Relaxed structures from a DFT study of a 3-layer stack of H-MoTe2 in AbA CaC AcA stacking; sites lettered from the bottom, anions in capitals

They can include metastable forms, forms that only their symmetry keeps from distorting, and reference structures, such as a clean host or a free molecule. Many lattices were held, and may come from another functional.

A free-standing sheet (3 Mo and 6 Te atoms), relaxed in r2SCAN+rVV10:
9
Lattice="3.0624 -1.7681 0 3.0624 1.7681 0 0 0 32" pbc="T T F"
Te 0 0 7.049
Mo 2.042 0 8.847
Te 0 0 10.646
Te 4.083 0 14.214
Mo 0 0 16.014
Te 4.083 0 17.813
Te 0 0 21.34
Mo 4.083 0 23.14
Te 0 0 24.937

A free-standing sheet (3 Mo and 6 Te atoms), relaxed in rev-vdW-DF2:
9
Lattice="3.0509 -1.7614 0 3.0509 1.7614 0 0 0 32" pbc="T T F"
Te 0 0 7.118
Mo 2.034 0 8.934
Te 0 0 10.751
Te 4.068 0 14.195
Mo 0 0 16.013
Te 4.068 0 17.831
Te 0 0 21.235
Mo 4.068 0 23.054
Te 0 0 24.869

A free-standing sheet (3 Mo and 6 Te atoms), relaxed in optB86b-vdW:
9
Lattice="3.047 -1.7592 0 3.047 1.7592 0 0 0 32" pbc="T T F"
Te 0 0 7.111
Mo 2.031 0 8.928
Te 0 0 10.745
Te 4.063 0 14.195
Mo 0 0 16.014
Te 4.063 0 17.833
Te 0 0 21.239
Mo 4.063 0 23.06
Te 0 0 24.875

A free-standing sheet (3 Mo and 6 Te atoms), relaxed in LDA:
9
Lattice="3.0005 -1.7324 0 3.0005 1.7324 0 0 0 32" pbc="T T F"
Te 0 0 7.272
Mo 2 0 9.073
Te 0 0 10.875
Te 4.001 0 14.214
Mo 0 0 16.018
Te 4.001 0 17.822
Te 0 0 21.104
Mo 4.001 0 22.91
Te 0 0 24.709
